Relaxed structures from a DFT study of these cases:
- N on Si's site with added H near the interface of SiO2 on Si(001)
- N on Si's site near the interface of SiO2 on Si(001)

They can include metastable forms and reference structures, such as a clean host or a free molecule. Learned potentials proposed many of the starting structures, and made any amorphous part.

A periodic cell (H6NO86Si165, charge -1), relaxed in r2SCAN:
258
Lattice="12.1738 0 0 0 12.1738 0 -0.3008 0.1299 29.8115" pbc="T T T"
O 0.957 8.344 0.008
O 5.971 6.09 0.11
Si 9.354 11.275 0.111
O 3.804 1.414 0.216
Si 2.454 8.965 0.409
Si 2.255 0.944 0.548
O 10.412 10.115 0.483
Si 4.483 5.569 0.647
Si 11.716 7.698 0.641
Si 7.111 10.588 0.636
Si 5.285 1.944 0.703
Si 11.901 3.932 0.739
Si 7.459 6.631 0.687
Si 9.554 3.306 0.904
O 9.871 0.334 1.008
Si 2.318 11.001 1.685
Si 3.514 7.358 1.829
Si 6.109 0.102 1.931
Si 7.204 8.61 1.941
Si 10.9 9.457 1.93
Si 1.108 2.457 1.957
Si 12.092 5.89 1.993
Si 4.82 3.756 2.079
Si 8.408 4.983 2.051
Si 9.655 1.415 2.225
Si 5.323 8.029 3.248
Si 0.508 10.44 3.171
Si 4.168 11.583 3.153
Si 2.913 3.166 3.32
Si 1.758 6.664 3.267
Si 9.037 9.12 3.347
Si 7.799 0.71 3.443
Si 6.638 4.303 3.427
Si 10.241 5.576 3.404
Si 11.571 1.809 3.46
Si 3.539 1.247 4.567
Si 1.118 8.572 4.553
Si 4.745 9.826 4.634
Si 10.862 3.702 4.717
Si 2.357 4.941 4.731
Si 5.99 6.201 4.656
Si 8.435 10.99 4.69
Si 12.117 12.135 4.73
Si 7.201 2.5 4.804
Si 9.645 7.366 4.776
Si 1.772 0.64 6.02
Si 5.324 1.856 6.03
Si 4.195 5.553 6.048
Si 11.516 7.998 6.033
Si 2.925 9.18 5.981
Si 6.582 10.387 6.024
Si 9.046 3.101 6.112
Si 0.514 4.332 6.061
Si 7.795 6.755 6.081
Si 10.255 11.6 6.067
Si 5.974 0.042 7.389
Si 9.673 1.272 7.442
Si 1.14 2.481 7.381
Si 4.773 3.702 7.39
Si 12.091 6.159 7.408
Si 3.557 7.376 7.39
Si 7.184 8.576 7.427
Si 10.868 9.79 7.424
Si 2.353 11 7.378
Si 8.406 4.929 7.459
Si 7.807 0.661 8.748
Si 2.96 3.097 8.743
Si 0.522 10.444 8.748
Si 11.507 1.924 8.793
Si 6.56 4.306 8.809
Si 10.265 5.546 8.777
Si 1.744 6.751 8.762
Si 5.37 7.947 8.797
Si 9.026 9.176 8.771
Si 4.161 11.594 8.759
Si -0.069 0.095 10.133
Si 3.577 1.275 10.102
Si 7.231 2.481 10.132
Si 2.376 4.91 10.115
Si 9.599 7.335 10.132
Si 1.103 8.599 10.07
Si 4.758 9.779 10.127
Si 8.412 11.014 10.112
Si 10.941 3.771 10.192
Si 5.908 6.112 10.218
Si 11.448 7.981 11.416
Si 2.918 9.141 11.448
Si 10.242 11.665 11.446
Si 1.757 0.725 11.489
Si 5.404 1.859 11.477
Si 9.074 3.12 11.474
Si 7.792 6.684 11.515
Si 6.585 10.387 11.473
Si 0.638 4.396 11.583
Si 4.063 5.503 11.641
Si 10.785 9.801 12.74
Si 2.32 10.996 12.733
Si 9.696 1.319 12.836
Si 7.055 8.502 12.8
Si 6.01 12.217 12.846
Si 1.253 2.535 12.943
Si 4.801 3.614 12.918
Si 8.521 4.894 12.91
Si 0.178 6.366 12.86
Si 3.174 7.331 12.955
N 1.514 7.242 13.684
Si 0.483 10.364 14.042
Si 10.496 5.564 14.133
Si 8.92 9.173 14.072
Si 4.155 11.486 14.116
Si 7.865 0.717 14.189
Si 11.525 1.945 14.209
Si 5.2 7.854 14.187
Si 6.636 4.221 14.287
Si 3.091 2.962 14.427
Si 1.173 8.335 15.083
Si 9.684 7.374 15.35
Si -0.078 12.193 15.417
Si 5.955 6.103 15.537
Si 4.817 9.729 15.529
Si 8.405 11.012 15.459
Si 11.003 3.781 15.614
Si 2.619 4.891 15.629
Si 3.606 0.965 15.661
Si 7.197 2.378 15.759
Si 7.947 6.586 16.636
Si 11.43 8.279 16.579
Si 2.84 9.094 16.595
Si 10.387 11.279 16.689
Si 6.466 10.89 16.786
Si 1.794 12.056 16.819
Si 8.958 3.577 16.858
Si 0.852 4.136 16.901
Si 5.571 1.004 16.997
O 11.032 9.803 16.997
O 8.339 5.075 17.134
Si 4.399 5.326 17.117
O 2.098 10.469 17.079
O 0.965 2.835 17.904
H 5.118 4.257 17.886
O 7.869 7.616 17.907
O 0.681 5.366 17.951
O 3.058 8.181 17.955
H 10.15 11.974 17.984
O 11.642 7.644 18.061
O 6.89 10.135 18.197
O 1.468 0.36 18.354
O 9.321 3.133 18.4
Si 4.166 7.16 18.593
Si 11.869 6.256 18.826
Si 7.009 8.637 18.808
O 5.512 8.042 18.908
Si 1.599 1.839 18.988
O 10.44 5.525 19.019
Si 4.621 1.308 19.186
O 3.188 2.116 19.223
Si 9.733 4.183 19.572
O 4.363 11.982 19.813
O 3.724 6.713 20.128
O 5.6 2.124 20.198
O 0.451 6.508 20.21
O 7.789 8.771 20.225
O 0.774 1.878 20.391
O 8.446 4.642 20.419
O 10.813 3.427 20.478
H 2.139 11.001 20.588
O 6.098 5.731 20.779
Si 3.471 11.378 21.048
O 10.569 0.865 21.11
O 7.984 1.442 21.063
Si 11.547 2.168 21.14
O 8.716 11.116 21.1
H 2.429 8.073 21.198
Si 4.722 6.356 21.367
Si 6.547 2.029 21.5
Si 7.301 4.928 21.497
Si 8.098 9.681 21.526
Si 9.098 0.415 21.624
Si 0.564 7.015 21.716
O 4.183 10.076 21.693
O 1.783 8.057 21.912
O 6.752 3.521 22.093
O 11.348 7.729 22.104
O 3.359 0.348 22.197
O 5.086 7.691 22.201
O 4.036 5.234 22.308
O 6.706 9.845 22.321
O 9.161 9.024 22.536
O 0.751 5.698 22.647
Si 5.23 9.251 22.59
O 5.865 1.095 22.651
O 11.793 2.62 22.682
O 7.802 5.834 22.75
O 9.023 0.491 23.245
Si 4.334 1.141 23.204
O 3.881 2.687 23.176
O 9.995 4.574 23.187
Si 10.375 8.262 23.253
Si 3.884 4.24 23.57
Si 11.017 3.486 23.81
Si 8.973 5.644 23.849
O 9.749 7.034 24.116
Si 1.067 5.306 24.172
O 4.975 9.425 24.192
O 2.469 4.54 24.279
O 11.243 9.189 24.266
O 11.285 0.218 24.471
Si 9.832 0.916 24.568
O 4.234 0.456 24.679
O 10.09 2.505 24.699
O -0.072 4.279 24.713
O 5.047 4.506 24.677
O 1.097 6.657 25.046
O 1.682 11.994 24.972
O 4.795 7.05 25.129
O 8.398 5.104 25.255
Si 5.423 8.504 25.45
O 7.05 8.501 25.614
Si 0.207 12.163 25.621
Si 3.077 12.281 25.758
O 9.038 0.452 25.877
Si 4.943 5.616 25.852
Si 11.16 9.396 25.876
O 9.57 9.437 26.153
O -0.256 10.767 26.34
Si 1.104 7.381 26.486
O 2.248 8.528 26.491
O 0.304 1.332 26.566
Si 8.045 9.276 26.642
O 2.9 1.399 26.73
Si 7.754 5.086 26.73
O 6.282 5.751 26.735
O 11.854 8.147 26.661
O 3.306 11.009 26.726
O 3.677 5.25 26.769
O 7.43 10.767 26.823
O 4.804 8.971 26.878
O 7.461 3.567 27.185
Si 8.263 12.11 27.177
Si 3.31 9.482 27.25
Si 1.55 1.938 27.458
O 1.746 3.559 27.615
O 1.387 6.219 27.6
O 8.727 5.901 27.745
O 7.261 1.054 27.754
Si 2.477 5.014 27.815
O 8.124 8.483 28.047
Si 7.277 2.534 28.406
O 9.312 11.747 28.354
Si 8.722 7.164 28.798
O 3.002 9.389 28.838
O 1.263 1.224 28.886
H -0.174 4.301 29.141
O 5.881 2.63 29.239
H 6.021 10.501 29.205
O 3.161 5.163 29.278
O 10.253 7.447 29.323
O 8.549 2.814 29.355

A periodic cell (H6NO86Si165, net moment 1 μB), relaxed in r2SCAN:
258
Lattice="12.1738 0 0 0 12.1738 0 -0.3008 0.1299 29.8115" pbc="T T T"
O 0.961 8.34 0.008
O 5.972 6.089 0.107
Si 9.357 11.269 0.112
O 3.806 1.41 0.216
Si 2.457 8.963 0.406
Si 2.256 0.941 0.544
O 10.414 10.107 0.482
Si 4.484 5.568 0.64
Si 11.72 7.693 0.638
Si 7.114 10.585 0.633
Si 5.286 1.941 0.7
Si 11.903 3.928 0.735
Si 7.461 6.631 0.678
Si 9.556 3.301 0.898
O 9.877 0.324 1.014
Si 2.321 10.999 1.684
Si 3.517 7.356 1.826
Si 6.112 0.1 1.927
Si 7.207 8.608 1.937
Si 10.904 9.451 1.928
Si 1.109 2.454 1.953
Si 8.411 4.981 2.044
Si 12.096 5.886 1.99
Si 4.821 3.755 2.075
Si 9.658 1.412 2.222
Si 5.326 8.027 3.244
Si 0.511 10.437 3.167
Si 4.172 11.581 3.15
Si 2.915 3.163 3.316
Si 1.761 6.661 3.262
Si 9.039 9.118 3.343
Si 7.801 0.709 3.44
Si 6.64 4.302 3.42
Si 10.242 5.574 3.397
Si 11.573 1.807 3.458
Si 1.122 8.57 4.547
Si 3.542 1.245 4.563
Si 4.751 9.823 4.631
Si 10.864 3.701 4.712
Si 2.36 4.939 4.727
Si 5.993 6.199 4.65
Si 8.439 10.988 4.685
Si 12.121 12.133 4.726
Si 7.203 2.5 4.799
Si 9.648 7.364 4.77
Si 1.776 0.637 6.016
Si 5.327 1.853 6.027
Si 4.198 5.552 6.042
Si 11.519 7.995 6.026
Si 2.929 9.178 5.975
Si 6.59 10.384 6.023
Si 9.049 3.101 6.106
Si 0.516 4.331 6.055
Si 7.798 6.755 6.076
Si 10.259 11.597 6.062
Si 5.979 0.039 7.386
Si 9.677 1.271 7.433
Si 1.142 2.48 7.374
Si 4.776 3.701 7.384
Si 12.095 6.159 7.401
Si 3.562 7.375 7.384
Si 7.195 8.573 7.427
Si 10.871 9.786 7.417
Si 2.356 10.996 7.373
Si 8.41 4.93 7.453
Si 7.815 0.659 8.74
Si 2.962 3.096 8.735
Si 0.524 10.439 8.74
Si 11.51 1.922 8.785
Si 6.564 4.306 8.801
Si 10.269 5.548 8.771
Si 1.749 6.752 8.754
Si 5.376 7.947 8.789
Si 9.039 9.168 8.776
Si 4.164 11.587 8.755
Si -0.073 0.088 10.12
Si 3.578 1.272 10.09
Si 7.241 2.481 10.119
Si 2.381 4.912 10.104
Si 9.62 7.329 10.144
Si 1.104 8.595 10.066
Si 4.764 9.773 10.127
Si 8.419 11.012 10.105
Si 10.942 3.771 10.181
Si 5.923 6.118 10.208
Si 11.472 7.972 11.441
Si 2.913 9.146 11.443
Si 10.245 11.66 11.443
Si 1.756 0.712 11.47
Si 5.412 1.854 11.454
Si 9.079 3.123 11.468
Si 7.801 6.689 11.518
Si 6.592 10.391 11.466
Si 0.64 4.404 11.569
Si 4.07 5.519 11.622
Si 10.785 9.797 12.744
Si 2.317 10.996 12.734
Si 9.69 1.317 12.825
Si 7.07 8.513 12.797
Si 6.012 12.221 12.838
Si 1.228 2.526 12.906
Si 4.841 3.633 12.875
Si 8.534 4.897 12.909
Si 0.207 6.348 12.898
Si 3.183 7.343 12.957
N 1.574 7.132 13.809
Si 0.485 10.347 14.041
Si 8.926 9.176 14.087
Si 4.159 11.487 14.108
Si 7.862 0.722 14.184
Si 11.521 1.934 14.194
Si 10.503 5.57 14.15
Si 5.206 7.89 14.178
Si 3.123 2.892 14.315
Si 6.65 4.222 14.281
Si 1.176 8.336 15.129
Si 9.695 7.381 15.375
Si -0.081 12.188 15.398
Si 5.978 6.128 15.498
Si 4.819 9.748 15.546
Si 8.404 11.025 15.46
Si 10.964 3.752 15.609
Si 3.616 0.963 15.66
Si 7.187 2.377 15.759
Si 2.695 4.579 15.826
Si 7.95 6.592 16.647
Si 11.412 8.306 16.636
Si 2.842 9.136 16.624
Si 10.379 11.316 16.689
Si 6.472 10.908 16.795
Si 1.778 12.094 16.808
Si 8.929 3.57 16.877
Si 5.568 1.019 17.01
Si 0.732 4.141 16.956
O 11.031 9.845 16.995
O 8.313 5.071 17.137
Si 4.473 5.398 17.133
O 2.105 10.515 17.102
O 0.611 5.54 17.766
H 5.16 4.289 17.864
O 7.85 7.619 17.913
O 3.049 8.208 17.978
H 10.152 12.027 17.975
O 0.874 2.978 18.094
O 11.556 7.728 18.156
O 6.903 10.15 18.2
O 1.417 0.451 18.311
O 9.3 3.123 18.411
Si 4.164 7.208 18.626
Si 11.833 6.294 18.818
Si 7.016 8.657 18.821
O 5.509 8.079 18.921
Si 1.572 1.879 19.043
O 10.445 5.489 18.99
Si 4.6 1.323 19.198
O 3.172 2.146 19.211
Si 9.736 4.164 19.587
O 4.327 11.994 19.799
O 3.726 6.713 20.135
O 5.586 2.131 20.201
O 0.461 6.429 20.19
O 7.798 8.779 20.229
O 8.456 4.646 20.427
O 0.785 1.841 20.459
O 10.827 3.409 20.477
H 2.13 10.993 20.596
O 6.099 5.731 20.776
O 10.559 0.861 21.125
O 7.975 1.445 21.054
O 8.706 11.122 21.115
Si 3.462 11.377 21.053
Si 11.542 2.156 21.177
H 2.435 8.017 21.17
Si 4.726 6.351 21.381
Si 6.541 2.03 21.503
Si 7.303 4.93 21.502
Si 8.105 9.681 21.54
Si 9.084 0.422 21.638
Si 0.559 6.979 21.695
O 4.199 10.081 21.681
O 1.764 8.042 21.86
O 6.75 3.523 22.09
O 11.34 7.695 22.07
O 3.355 0.348 22.196
O 5.081 7.692 22.2
O 4.033 5.229 22.31
O 6.712 9.832 22.334
O 9.179 9.02 22.529
O 5.862 1.09 22.646
O 0.758 5.68 22.641
Si 5.23 9.252 22.596
O 11.779 2.619 22.71
O 7.797 5.839 22.751
Si 4.332 1.138 23.208
O 3.884 2.684 23.171
O 9.981 4.564 23.19
Si 10.39 8.246 23.237
O 9.006 0.517 23.255
Si 3.881 4.234 23.577
Si 11.004 3.49 23.836
Si 8.969 5.643 23.852
O 9.758 7.027 24.107
Si 1.066 5.304 24.174
O 11.27 9.167 24.244
O 4.965 9.423 24.193
O 2.463 4.527 24.279
O 11.275 0.224 24.466
Si 9.825 0.924 24.58
O 4.233 0.451 24.678
O 10.083 2.511 24.729
O -0.083 4.293 24.724
O 5.046 4.505 24.677
O 1.108 6.661 25.034
O 1.679 11.997 24.962
O 4.795 7.047 25.129
O 8.391 5.108 25.256
Si 5.421 8.502 25.452
O 7.048 8.498 25.605
Si 0.204 12.161 25.611
Si 3.072 12.278 25.755
O 9.033 0.448 25.884
Si 4.942 5.614 25.855
Si 11.165 9.387 25.854
O 9.572 9.433 26.114
O -0.256 10.759 26.32
Si 1.103 7.378 26.48
O 2.247 8.524 26.493
O 0.3 1.326 26.564
O 11.851 8.14 26.649
Si 8.053 9.27 26.626
O 2.897 1.397 26.727
Si 7.751 5.079 26.733
O 6.28 5.746 26.741
O 3.299 11.006 26.721
O 3.674 5.246 26.767
O 7.435 10.757 26.823
O 4.804 8.97 26.879
O 7.46 3.558 27.18
Si 3.309 9.48 27.25
Si 8.26 12.102 27.182
Si 1.547 1.934 27.455
O 1.743 3.554 27.615
O 1.381 6.212 27.592
O 8.729 5.886 27.749
O 7.256 1.044 27.761
Si 2.473 5.01 27.812
O 8.146 8.476 28.029
Si 7.276 2.527 28.403
O 9.313 11.742 28.356
Si 8.729 7.158 28.79
O 3.004 9.39 28.839
O 1.263 1.22 28.884
H -0.17 4.301 29.138
O 5.881 2.63 29.239
H 6.022 10.497 29.204
O 3.157 5.164 29.276
O 10.258 7.437 29.323
O 8.549 2.809 29.352

A periodic cell (H6NO86Si165, net moment 1 μB), relaxed in r2SCAN:
258
Lattice="12.1738 0 0 0 12.1738 0 -0.3008 0.1299 29.8115" pbc="T T T"
O 0.985 8.316 0.01
O 5.992 6.059 0.112
Si 9.375 11.242 0.106
O 3.835 1.373 0.227
Si 2.481 8.941 0.408
Si 2.283 0.913 0.549
O 10.434 10.086 0.488
Si 4.502 5.542 0.644
Si 11.743 7.669 0.639
Si 7.133 10.553 0.635
Si 5.315 1.905 0.713
Si 11.926 3.897 0.748
Si 7.48 6.606 0.681
Si 9.578 3.274 0.904
O 9.882 0.303 1.007
Si 2.343 10.968 1.695
Si 3.536 7.328 1.834
Si 6.134 0.062 1.942
Si 7.221 8.577 1.945
Si 10.921 9.422 1.931
Si 1.132 2.417 1.964
Si 8.427 4.951 2.05
Si 12.114 5.86 1.995
Si 4.838 3.724 2.08
Si 9.675 1.38 2.226
Si 0.531 10.398 3.176
Si 4.196 11.538 3.168
Si 2.937 3.121 3.33
Si 1.781 6.625 3.271
Si 5.343 7.992 3.257
Si 9.057 9.079 3.347
Si 6.656 4.265 3.43
Si 10.26 5.538 3.403
Si 7.824 0.669 3.452
Si 11.595 1.759 3.461
Si 3.561 1.198 4.581
Si 1.139 8.53 4.56
Si 10.886 3.657 4.707
Si 2.375 4.898 4.737
Si 6.006 6.161 4.664
Si 4.774 9.78 4.658
Si 8.456 10.944 4.695
Si -0.037 12.085 4.738
Si 7.215 2.456 4.812
Si 9.662 7.326 4.779
Si 1.792 0.582 6.032
Si 11.533 7.951 6.038
Si 2.944 9.13 5.994
Si 5.344 1.795 6.051
Si 9.076 3.054 6.102
Si 0.529 4.285 6.063
Si 4.212 5.503 6.058
Si 7.811 6.719 6.088
Si 6.619 10.341 6.052
Si 10.274 11.537 6.073
Si 9.678 1.21 7.426
Si 1.145 2.426 7.378
Si 4.788 3.646 7.398
Si 8.441 4.886 7.44
Si -0.065 6.115 7.413
Si 3.578 7.326 7.403
Si 10.885 9.731 7.442
Si 2.365 10.939 7.401
Si 5.985 12.153 7.429
Si 7.232 8.533 7.465
Si 2.962 3.034 8.741
Si 7.832 0.612 8.765
Si 11.504 1.845 8.774
Si 6.609 4.245 8.778
Si 10.28 5.51 8.784
Si 1.762 6.696 8.773
Si 5.395 7.912 8.802
Si 9.082 9.107 8.839
Si 0.534 10.374 8.773
Si 4.162 11.508 8.805
Si 3.556 1.208 10.112
Si 7.248 2.441 10.142
Si 10.915 3.69 10.14
Si 2.387 4.848 10.112
Si 1.119 8.53 10.108
Si 8.425 10.967 10.137
Si -0.084 12.199 10.135
Si 6.011 6.07 10.153
Si 9.7 7.268 10.232
Si 4.742 9.684 10.205
Si 1.737 0.613 11.5
Si 5.395 1.815 11.452
Si 9.082 3.103 11.497
Si 0.596 4.267 11.508
Si 4.184 5.451 11.513
Si 7.826 6.664 11.549
Si 6.586 10.359 11.495
Si 10.249 11.602 11.483
Si 11.581 7.871 11.575
Si 2.882 9.02 11.557
Si 9.683 1.288 12.845
Si 4.85 3.62 12.843
Si 7.082 8.499 12.828
Si 10.784 9.728 12.795
Si 2.286 10.913 12.809
Si 5.966 12.198 12.842
Si 1.196 2.449 12.899
Si 8.554 4.894 12.959
Si 0.315 6.099 12.968
Si 3.299 7.105 12.954
N 1.916 6.301 13.846
Si 8.919 9.163 14.146
Si 0.423 10.338 14.128
Si 7.805 0.744 14.155
Si 11.492 1.912 14.245
Si 10.524 5.588 14.243
Si 5.204 7.913 14.19
Si 4.09 11.569 14.152
Si 3.047 3.085 14.264
Si 6.622 4.237 14.288
Si 2.351 5.17 15.218
Si 8.317 11.061 15.427
Si 5.955 6.156 15.51
Si 9.726 7.427 15.5
Si 12.011 12.151 15.473
Si 3.553 1.166 15.621
Si 4.692 9.775 15.565
Si 10.91 3.731 15.665
Si 0.892 8.72 15.743
Si 7.14 2.384 15.75
Si 7.924 6.586 16.668
Si 1.741 0.181 16.808
Si 0.684 4.493 16.797
Si 4.087 5.728 16.838
Si 6.387 10.919 16.765
Si 10.168 11.496 16.771
Si 8.865 3.549 16.897
Si 2.774 9.443 16.903
Si 5.507 1.052 16.987
Si 11.118 8.591 17.037
O 8.246 5.052 17.147
O 2.345 10.944 17.395
H 4.222 4.383 17.479
O 10.507 10.042 17.46
O 0.383 5.905 17.557
H 9.888 0.308 17.849
O 7.845 7.632 17.92
O 1.281 3.524 17.987
O 1.206 0.925 18.155
O 6.849 10.164 18.164
O 3.025 8.54 18.262
O 9.206 3.103 18.44
O 11.271 7.898 18.508
Si 4.081 7.35 18.631
Si 11.685 6.379 18.835
Si 7.003 8.682 18.806
O 10.37 5.46 18.914
O 5.515 8.059 18.92
Si 1.617 2.26 18.952
Si 4.611 1.369 19.193
O 3.217 2.237 19.228
Si 9.628 4.19 19.577
O 4.319 12.051 19.803
O 3.692 6.72 20.103
O 5.646 2.146 20.171
O 0.395 6.295 20.167
O 7.799 8.838 20.201
O 0.761 2.215 20.331
O 8.362 4.731 20.388
O 10.677 3.491 20.545
H 2.124 11.042 20.595
O 6.04 5.746 20.793
H 2.371 7.982 21.04
O 10.627 0.922 21.085
O 8.026 1.49 21.061
Si 11.534 2.282 21.142
O 8.749 11.164 21.097
Si 3.457 11.427 21.052
Si 4.676 6.388 21.374
Si 6.573 2.043 21.492
Si 7.25 4.96 21.512
Si 8.125 9.727 21.515
Si 9.152 0.464 21.612
Si 0.528 6.93 21.646
O 1.694 8.043 21.721
O 4.208 10.143 21.687
O 11.306 7.627 22.049
O 6.744 3.535 22.096
O 3.346 0.392 22.202
O 5.044 7.741 22.168
O 3.98 5.282 22.323
O 6.728 9.861 22.311
O 9.198 9.045 22.493
O 5.878 1.089 22.616
O 0.797 5.677 22.633
Si 5.24 9.293 22.581
O 11.795 2.684 22.69
O 7.763 5.856 22.762
O 9.076 0.537 23.23
Si 4.355 1.161 23.198
O 3.928 2.712 23.152
O 9.963 4.587 23.195
Si 10.382 8.238 23.211
Si 3.881 4.255 23.572
Si 11.006 3.526 23.831
Si 8.943 5.659 23.855
O 9.718 7.052 24.102
Si 1.085 5.31 24.171
O 11.285 9.148 24.21
O 4.998 9.443 24.186
O 2.459 4.494 24.291
O 11.331 0.247 24.447
Si 9.876 0.934 24.569
O 4.266 0.474 24.672
O 10.113 2.524 24.727
O -0.092 4.338 24.726
O 5.053 4.534 24.663
O 1.161 6.672 25.022
O 1.722 11.998 24.957
O 4.807 7.066 25.123
O 8.381 5.109 25.259
Si 5.445 8.516 25.443
O 7.072 8.495 25.6
Si 0.244 12.158 25.599
Si 3.111 0.111 25.753
Si 4.951 5.633 25.849
Si 11.189 9.376 25.822
O 9.088 0.433 25.869
O 9.599 9.423 26.097
O -0.229 10.749 26.282
Si 1.134 7.379 26.472
O 2.273 8.529 26.5
O 0.335 1.311 26.568
O 11.877 8.135 26.624
Si 8.083 9.263 26.617
O 2.932 1.4 26.729
Si 7.75 5.08 26.739
O 6.283 5.757 26.744
O 3.332 11.012 26.723
O 3.683 5.255 26.759
O 7.47 10.753 26.807
O 4.832 8.98 26.875
O 7.455 3.563 27.195
Si 8.304 12.094 27.166
Si 3.337 9.485 27.253
Si 1.577 1.926 27.459
O 1.763 3.548 27.616
O 1.396 6.21 27.586
O 7.302 1.041 27.738
O 8.739 5.881 27.749
Si 2.488 5.008 27.808
O 8.178 8.473 28.024
Si 7.303 2.512 28.404
O 9.341 11.72 28.352
Si 8.748 7.151 28.79
O 3.029 9.385 28.843
O 1.296 1.208 28.888
H -0.146 4.264 29.15
H 6.035 10.466 29.21
O 5.915 2.586 29.253
O 8.582 2.795 29.347
O 3.176 5.154 29.272
O 10.279 7.417 29.324
